Relaxed surfaces of RuNi2Re3O11F (Pmma)

Miller indices refer to the conventional cell with roughly a = 6.7 Å, b = 8.7 Å, c = 6.6 Å. A slab's termination, or an adsorbate's site, needn't be the most stable one. Unless it was free, the lattice is the bulk crystal's, which may come from another functional.

A (100) slab with H added as an adsorbate (4 F, 1 H, 8 Ni, 44 O, 12 Re and 4 Ru atoms, net moment 7 μB), relaxed in RPBE with the first 54 atoms held:
73
Lattice="6.6934 0 0 0 8.8128 0 0 0 27.849" pbc="T T F"
O 5.02 0 5.933
O 5.028 2.942 6.261
O 5.028 5.871 6.261
Re 5.05 1.321 7.4
O 0.257 1.376 7.441
F 0.317 4.406 7.441
O 0.257 7.437 7.441
Re 5.05 7.492 7.4
O 3.131 1.384 7.459
O 2.959 4.406 7.451
Re 4.772 4.406 7.471
O 3.131 7.428 7.459
Ru 1.699 0 7.58
Ni 1.713 2.838 7.705
Ni 1.713 5.975 7.705
O 5.029 2.956 8.743
O 5.029 5.856 8.743
O 5.038 0 8.898
O 1.671 0 9.498
O 1.664 2.932 9.74
O 1.664 5.881 9.74
Ru 5.012 0 10.888
O 3.56 1.375 10.917
O 6.473 1.363 10.943
Ni 4.972 2.855 10.879
Ni 4.972 5.958 10.879
O 3.56 7.438 10.917
O 6.473 7.449 10.943
Re 1.66 1.349 10.992
Re 1.889 4.406 11.007
O 3.692 4.406 10.954
F 6.451 4.406 10.988
Re 1.66 7.464 10.992
O 1.697 2.904 12.268
O 1.697 5.909 12.268
O 1.692 0 12.464
O 5.002 0 12.885
O 4.996 2.904 13.081
O 4.996 5.909 13.081
Re 4.804 4.406 14.342
Re 5.033 1.349 14.357
O 0.22 1.363 14.406
O 3.134 1.375 14.432
F 0.243 4.406 14.361
O 3.002 4.406 14.395
O 0.22 7.449 14.406
O 3.134 7.438 14.432
Re 5.033 7.464 14.357
Ru 1.681 0 14.461
Ni 1.721 2.855 14.47
Ni 1.721 5.958 14.47
O 5.03 2.932 15.609
O 5.03 5.881 15.609
O 5.022 0 15.851
O 1.648 0 16.448
O 1.659 2.883 16.584
O 1.659 5.927 16.584
Ni 4.93 2.831 17.634
Ni 4.928 5.981 17.634
Ru 4.986 -0.001 17.799
Re 1.883 4.406 17.834
O 3.703 4.409 17.842
Re 1.636 1.354 17.925
O 3.559 1.367 17.937
F 6.397 4.405 17.862
O 3.558 7.445 17.937
Re 1.636 7.458 17.925
O 6.428 1.354 17.982
O 6.427 7.458 17.979
O 1.665 2.935 19.07
O 1.662 5.877 19.07
O 1.739 8.812 19.561
H 0.941 0 20.121

A (100) slab with H added as an adsorbate (4 F, 1 H, 8 Ni, 44 O, 12 Re and 4 Ru atoms, net moment 7 μB), relaxed in RPBE with the first 54 atoms held:
73
Lattice="6.6934 0 0 0 8.8128 0 0 0 27.849" pbc="T T F"
O 5.02 0 5.933
O 5.028 2.942 6.261
O 5.028 5.871 6.261
Re 5.05 1.321 7.4
O 0.257 1.376 7.441
F 0.317 4.406 7.441
O 0.257 7.437 7.441
Re 5.05 7.492 7.4
O 3.131 1.384 7.459
O 2.959 4.406 7.451
Re 4.772 4.406 7.471
O 3.131 7.428 7.459
Ru 1.699 0 7.58
Ni 1.713 2.838 7.705
Ni 1.713 5.975 7.705
O 5.029 2.956 8.743
O 5.029 5.856 8.743
O 5.038 0 8.898
O 1.671 0 9.498
O 1.664 2.932 9.74
O 1.664 5.881 9.74
Ru 5.012 0 10.888
O 3.56 1.375 10.917
O 6.473 1.363 10.943
Ni 4.972 2.855 10.879
Ni 4.972 5.958 10.879
O 3.56 7.438 10.917
O 6.473 7.449 10.943
Re 1.66 1.349 10.992
Re 1.889 4.406 11.007
O 3.692 4.406 10.954
F 6.451 4.406 10.988
Re 1.66 7.464 10.992
O 1.697 2.904 12.268
O 1.697 5.909 12.268
O 1.692 0 12.464
O 5.002 0 12.885
O 4.996 2.904 13.081
O 4.996 5.909 13.081
Re 4.804 4.406 14.342
Re 5.033 1.349 14.357
O 0.22 1.363 14.406
O 3.134 1.375 14.432
F 0.243 4.406 14.361
O 3.002 4.406 14.395
O 0.22 7.449 14.406
O 3.134 7.438 14.432
Re 5.033 7.464 14.357
Ru 1.681 0 14.461
Ni 1.721 2.855 14.47
Ni 1.721 5.958 14.47
O 5.03 2.932 15.609
O 5.03 5.881 15.609
O 5.022 0 15.851
O 1.654 0 16.445
O 1.68 2.913 16.593
O 1.653 5.892 16.676
Ni 4.893 2.855 17.613
Ni 4.924 5.968 17.641
Ru 4.987 0.012 17.781
Re 1.858 4.354 17.833
O 3.56 1.381 17.899
O 6.444 1.353 17.914
O 3.688 4.402 17.927
F 6.4 4.41 17.938
O 3.563 7.421 17.935
O 6.435 7.437 17.947
Re 1.631 7.559 17.94
Re 1.632 1.323 17.981
O 1.648 2.915 19.12
O 1.64 5.921 19.258
O 1.68 0.03 19.448
H 2.188 5.959 20.058

A (100) slab with OH added as an adsorbate (4 F, 1 H, 8 Ni, 45 O, 12 Re and 4 Ru atoms, net moment 9.1 μB), relaxed in RPBE with the first 54 atoms held:
74
Lattice="6.6934 0 0 0 8.8128 0 0 0 27.849" pbc="T T F"
O 5.02 0 5.933
O 5.028 2.942 6.261
O 5.028 5.871 6.261
Re 5.05 1.321 7.4
O 0.257 1.376 7.441
F 0.317 4.406 7.441
O 0.257 7.437 7.441
Re 5.05 7.492 7.4
O 3.131 1.384 7.459
O 2.959 4.406 7.451
Re 4.772 4.406 7.471
O 3.131 7.428 7.459
Ru 1.699 0 7.58
Ni 1.713 2.838 7.705
Ni 1.713 5.975 7.705
O 5.029 2.956 8.743
O 5.029 5.856 8.743
O 5.038 0 8.898
O 1.671 0 9.498
O 1.664 2.932 9.74
O 1.664 5.881 9.74
Ru 5.012 0 10.888
O 3.56 1.375 10.917
O 6.473 1.363 10.943
Ni 4.972 2.855 10.879
Ni 4.972 5.958 10.879
O 3.56 7.438 10.917
O 6.473 7.449 10.943
Re 1.66 1.349 10.992
Re 1.889 4.406 11.007
O 3.692 4.406 10.954
F 6.451 4.406 10.988
Re 1.66 7.464 10.992
O 1.697 2.904 12.268
O 1.697 5.909 12.268
O 1.692 0 12.464
O 5.002 0 12.885
O 4.996 2.904 13.081
O 4.996 5.909 13.081
Re 4.804 4.406 14.342
Re 5.033 1.349 14.357
O 0.22 1.363 14.406
O 3.134 1.375 14.432
F 0.243 4.406 14.361
O 3.002 4.406 14.395
O 0.22 7.449 14.406
O 3.134 7.438 14.432
Re 5.033 7.464 14.357
Ru 1.681 0 14.461
Ni 1.721 2.855 14.47
Ni 1.721 5.958 14.47
O 5.03 2.932 15.609
O 5.03 5.881 15.609
O 5.022 0 15.851
O 1.619 3.006 16.413
O 1.646 8.704 16.505
O 1.657 5.871 16.589
Ni 4.983 2.888 17.578
Ni 4.925 5.978 17.641
O 3.53 1.529 17.843
Re 1.868 4.336 17.825
O 3.686 4.389 17.816
Ru 4.995 0.084 17.921
O 6.46 1.548 17.869
F 6.406 4.395 17.908
O 3.607 7.418 17.928
O 6.379 7.405 17.944
Re 1.653 1.761 17.959
Re 1.624 7.468 17.971
O 1.689 5.918 19.005
O 1.645 0.097 19.122
O 1.672 3.064 19.361
O 4.989 0.056 19.851
H 5.039 0.954 20.23

A (100) slab (4 F, 8 Ni, 44 O, 12 Re and 4 Ru atoms, net moment 8.1 μB), relaxed in RPBE with the first 54 atoms held:
72
Lattice="6.6934 0 0 0 8.8128 0 0 0 27.849" pbc="T T F"
O 5.02 0 5.933
O 5.028 2.942 6.261
O 5.028 5.871 6.261
Re 5.05 1.321 7.4
O 0.257 1.376 7.441
F 0.317 4.406 7.441
O 0.257 7.437 7.441
Re 5.05 7.492 7.4
O 3.131 1.384 7.459
O 2.959 4.406 7.451
Re 4.772 4.406 7.471
O 3.131 7.428 7.459
Ru 1.699 0 7.58
Ni 1.713 2.838 7.705
Ni 1.713 5.975 7.705
O 5.029 2.956 8.743
O 5.029 5.856 8.743
O 5.038 0 8.898
O 1.671 0 9.498
O 1.664 2.932 9.74
O 1.664 5.881 9.74
Ru 5.012 0 10.888
O 3.56 1.375 10.917
O 6.473 1.363 10.943
Ni 4.972 2.855 10.879
Ni 4.972 5.958 10.879
O 3.56 7.438 10.917
O 6.473 7.449 10.943
Re 1.66 1.349 10.992
Re 1.889 4.406 11.007
O 3.692 4.406 10.954
F 6.451 4.406 10.988
Re 1.66 7.464 10.992
O 1.697 2.904 12.268
O 1.697 5.909 12.268
O 1.692 0 12.464
O 5.002 0 12.885
O 4.996 2.904 13.081
O 4.996 5.909 13.081
Re 4.804 4.406 14.342
Re 5.033 1.349 14.357
O 0.22 1.363 14.406
O 3.134 1.375 14.432
F 0.243 4.406 14.361
O 3.002 4.406 14.395
O 0.22 7.449 14.406
O 3.134 7.438 14.432
Re 5.033 7.464 14.357
Ru 1.681 0 14.461
Ni 1.721 2.855 14.47
Ni 1.721 5.958 14.47
O 5.03 2.932 15.609
O 5.03 5.881 15.609
O 5.022 0 15.851
O 1.611 3.015 16.426
O 1.641 8.681 16.506
O 1.646 5.87 16.599
Ni 4.964 2.901 17.587
Ni 4.904 5.982 17.651
Ru 4.981 0.093 17.79
Re 1.852 4.352 17.83
O 3.674 4.399 17.834
O 3.513 1.523 17.858
O 6.454 1.542 17.886
F 6.392 4.406 17.933
Re 1.639 1.782 17.991
O 3.613 7.443 17.965
O 6.359 7.433 17.978
Re 1.61 7.493 17.984
O 1.682 5.948 19.015
O 1.636 0.113 19.166
O 1.661 3.082 19.383

A (100) slab with H added as an adsorbate (4 F, 1 H, 8 Ni, 44 O, 12 Re and 4 Ru atoms, net moment 7 μB), relaxed in RPBE with the first 54 atoms held:
73
Lattice="6.6934 0 0 0 8.8128 0 0 0 27.849" pbc="T T F"
O 5.02 0 5.933
O 5.028 2.942 6.261
O 5.028 5.871 6.261
Re 5.05 1.321 7.4
O 0.257 1.376 7.441
F 0.317 4.406 7.441
O 0.257 7.437 7.441
Re 5.05 7.492 7.4
O 3.131 1.384 7.459
O 2.959 4.406 7.451
Re 4.772 4.406 7.471
O 3.131 7.428 7.459
Ru 1.699 0 7.58
Ni 1.713 2.838 7.705
Ni 1.713 5.975 7.705
O 5.029 2.956 8.743
O 5.029 5.856 8.743
O 5.038 0 8.898
O 1.671 0 9.498
O 1.664 2.932 9.74
O 1.664 5.881 9.74
Ru 5.012 0 10.888
O 3.56 1.375 10.917
O 6.473 1.363 10.943
Ni 4.972 2.855 10.879
Ni 4.972 5.958 10.879
O 3.56 7.438 10.917
O 6.473 7.449 10.943
Re 1.66 1.349 10.992
Re 1.889 4.406 11.007
O 3.692 4.406 10.954
F 6.451 4.406 10.988
Re 1.66 7.464 10.992
O 1.697 2.904 12.268
O 1.697 5.909 12.268
O 1.692 0 12.464
O 5.002 0 12.885
O 4.996 2.904 13.081
O 4.996 5.909 13.081
Re 4.804 4.406 14.342
Re 5.033 1.349 14.357
O 0.22 1.363 14.406
O 3.134 1.375 14.432
F 0.243 4.406 14.361
O 3.002 4.406 14.395
O 0.22 7.449 14.406
O 3.134 7.438 14.432
Re 5.033 7.464 14.357
Ru 1.681 0 14.461
Ni 1.721 2.855 14.47
Ni 1.721 5.958 14.47
O 5.03 2.932 15.609
O 5.03 5.881 15.609
O 5.022 0 15.851
O 1.639 8.811 16.444
O 1.669 5.883 16.589
O 1.66 2.919 16.669
Ni 4.92 2.841 17.64
Ni 4.9 5.966 17.616
Re 1.873 4.451 17.825
Ru 4.983 8.8 17.781
Re 1.636 1.248 17.94
O 3.557 1.387 17.918
O 3.7 4.413 17.902
O 3.552 7.434 17.887
O 6.435 7.451 17.918
O 6.431 1.389 17.974
F 6.414 4.388 17.976
Re 1.624 7.484 17.98
O 1.663 5.89 19.115
O 1.743 2.896 19.265
O 1.673 8.777 19.445
H 1.07 2.975 19.96

A (100) slab with H added as an adsorbate (4 F, 1 H, 8 Ni, 44 O, 12 Re and 4 Ru atoms, net moment 9 μB), relaxed in RPBE with the first 54 atoms held:
73
Lattice="6.6934 0 0 0 8.8128 0 0 0 27.849" pbc="T T F"
O 5.02 0 5.933
O 5.028 2.942 6.261
O 5.028 5.871 6.261
Re 5.05 1.321 7.4
O 0.257 1.376 7.441
F 0.317 4.406 7.441
O 0.257 7.437 7.441
Re 5.05 7.492 7.4
O 3.131 1.384 7.459
O 2.959 4.406 7.451
Re 4.772 4.406 7.471
O 3.131 7.428 7.459
Ru 1.699 0 7.58
Ni 1.713 2.838 7.705
Ni 1.713 5.975 7.705
O 5.029 2.956 8.743
O 5.029 5.856 8.743
O 5.038 0 8.898
O 1.671 0 9.498
O 1.664 2.932 9.74
O 1.664 5.881 9.74
Ru 5.012 0 10.888
O 3.56 1.375 10.917
O 6.473 1.363 10.943
Ni 4.972 2.855 10.879
Ni 4.972 5.958 10.879
O 3.56 7.438 10.917
O 6.473 7.449 10.943
Re 1.66 1.349 10.992
Re 1.889 4.406 11.007
O 3.692 4.406 10.954
F 6.451 4.406 10.988
Re 1.66 7.464 10.992
O 1.697 2.904 12.268
O 1.697 5.909 12.268
O 1.692 0 12.464
O 5.002 0 12.885
O 4.996 2.904 13.081
O 4.996 5.909 13.081
Re 4.804 4.406 14.342
Re 5.033 1.349 14.357
O 0.22 1.363 14.406
O 3.134 1.375 14.432
F 0.243 4.406 14.361
O 3.002 4.406 14.395
O 0.22 7.449 14.406
O 3.134 7.438 14.432
Re 5.033 7.464 14.357
Ru 1.681 0 14.461
Ni 1.721 2.855 14.47
Ni 1.721 5.958 14.47
O 5.03 2.932 15.609
O 5.03 5.881 15.609
O 5.022 0 15.851
O 1.621 3.011 16.428
O 1.645 8.705 16.529
O 1.661 5.895 16.608
Ni 4.986 2.866 17.602
Ni 4.925 6.018 17.661
Re 1.869 4.356 17.829
O 3.687 4.405 17.823
O 3.52 1.521 17.928
O 6.465 1.539 17.945
F 6.4 4.414 17.891
Ru 4.996 0.129 18.021
Re 1.653 1.778 17.985
Re 1.624 7.494 18.013
O 3.614 7.467 18.022
O 6.371 7.459 18.042
O 1.688 5.933 19.02
O 1.642 0.11 19.176
O 1.661 3.111 19.368
H 4.988 0.228 19.609

A (100) slab with H added as an adsorbate (4 F, 1 H, 8 Ni, 44 O, 12 Re and 4 Ru atoms, net moment 7 μB), relaxed in RPBE with the first 54 atoms held:
73
Lattice="6.6934 0 0 0 8.8128 0 0 0 27.849" pbc="T T F"
O 5.02 0 5.933
O 5.028 2.942 6.261
O 5.028 5.871 6.261
Re 5.05 1.321 7.4
O 0.257 1.376 7.441
F 0.317 4.406 7.441
O 0.257 7.437 7.441
Re 5.05 7.492 7.4
O 3.131 1.384 7.459
O 2.959 4.406 7.451
Re 4.772 4.406 7.471
O 3.131 7.428 7.459
Ru 1.699 0 7.58
Ni 1.713 2.838 7.705
Ni 1.713 5.975 7.705
O 5.029 2.956 8.743
O 5.029 5.856 8.743
O 5.038 0 8.898
O 1.671 0 9.498
O 1.664 2.932 9.74
O 1.664 5.881 9.74
Ru 5.012 0 10.888
O 3.56 1.375 10.917
O 6.473 1.363 10.943
Ni 4.972 2.855 10.879
Ni 4.972 5.958 10.879
O 3.56 7.438 10.917
O 6.473 7.449 10.943
Re 1.66 1.349 10.992
Re 1.889 4.406 11.007
O 3.692 4.406 10.954
F 6.451 4.406 10.988
Re 1.66 7.464 10.992
O 1.697 2.904 12.268
O 1.697 5.909 12.268
O 1.692 0 12.464
O 5.002 0 12.885
O 4.996 2.904 13.081
O 4.996 5.909 13.081
Re 4.804 4.406 14.342
Re 5.033 1.349 14.357
O 0.22 1.363 14.406
O 3.134 1.375 14.432
F 0.243 4.406 14.361
O 3.002 4.406 14.395
O 0.22 7.449 14.406
O 3.134 7.438 14.432
Re 5.033 7.464 14.357
Ru 1.681 0 14.461
Ni 1.721 2.855 14.47
Ni 1.721 5.958 14.47
O 5.03 2.932 15.609
O 5.03 5.881 15.609
O 5.022 0 15.851
O 1.604 2.982 16.425
O 1.631 0.021 16.537
O 1.659 5.807 16.664
Ni 4.974 2.862 17.602
Ni 4.902 5.927 17.626
Ru 4.986 0.049 17.794
Re 1.623 7.428 17.845
O 3.542 1.481 17.855
O 6.44 1.499 17.893
Re 1.857 4.226 17.884
O 3.677 4.337 17.871
O 6.387 7.34 17.92
O 3.585 7.366 17.887
Re 1.646 1.676 17.957
F 6.412 4.359 18.01
O 1.664 0.072 19.106
O 1.746 5.824 19.246
O 1.662 2.987 19.398
H 1.075 5.749 19.945

A (100) slab (4 F, 8 Ni, 44 O, 12 Re and 4 Ru atoms, net moment 8 μB), relaxed in RPBE with the first 54 atoms held:
72
Lattice="6.6934 0 0 0 8.8128 0 0 0 27.849" pbc="T T F"
O 5.02 0 5.933
O 5.028 2.942 6.261
O 5.028 5.871 6.261
Re 5.05 1.321 7.4
O 0.257 1.376 7.441
F 0.317 4.406 7.441
O 0.257 7.437 7.441
Re 5.05 7.492 7.4
O 3.131 1.384 7.459
O 2.959 4.406 7.451
Re 4.772 4.406 7.471
O 3.131 7.428 7.459
Ru 1.699 0 7.58
Ni 1.713 2.838 7.705
Ni 1.713 5.975 7.705
O 5.029 2.956 8.743
O 5.029 5.856 8.743
O 5.038 0 8.898
O 1.671 0 9.498
O 1.664 2.932 9.74
O 1.664 5.881 9.74
Ru 5.012 0 10.888
O 3.56 1.375 10.917
O 6.473 1.363 10.943
Ni 4.972 2.855 10.879
Ni 4.972 5.958 10.879
O 3.56 7.438 10.917
O 6.473 7.449 10.943
Re 1.66 1.349 10.992
Re 1.889 4.406 11.007
O 3.692 4.406 10.954
F 6.451 4.406 10.988
Re 1.66 7.464 10.992
O 1.697 2.904 12.268
O 1.697 5.909 12.268
O 1.692 0 12.464
O 5.002 0 12.885
O 4.996 2.904 13.081
O 4.996 5.909 13.081
Re 4.804 4.406 14.342
Re 5.033 1.349 14.357
O 0.22 1.363 14.406
O 3.134 1.375 14.432
F 0.243 4.406 14.361
O 3.002 4.406 14.395
O 0.22 7.449 14.406
O 3.134 7.438 14.432
Re 5.033 7.464 14.357
Ru 1.681 0 14.461
Ni 1.721 2.855 14.47
Ni 1.721 5.958 14.47
O 5.03 2.932 15.609
O 5.03 5.881 15.609
O 5.022 0 15.851
O 1.653 -0.001 16.452
O 1.661 2.952 16.604
O 1.661 5.858 16.603
Ni 4.974 2.837 17.647
Ni 4.973 5.973 17.645
Ru 4.99 8.81 17.768
O 3.562 1.384 17.886
O 6.433 1.373 17.911
Re 1.916 4.403 17.875
O 3.729 4.404 17.894
F 6.373 4.405 17.91
O 3.561 7.425 17.886
O 6.434 7.44 17.91
Re 1.64 7.487 17.948
Re 1.639 1.317 17.951
O 1.666 2.935 19.087
O 1.665 5.869 19.086
O 1.681 8.81 19.417
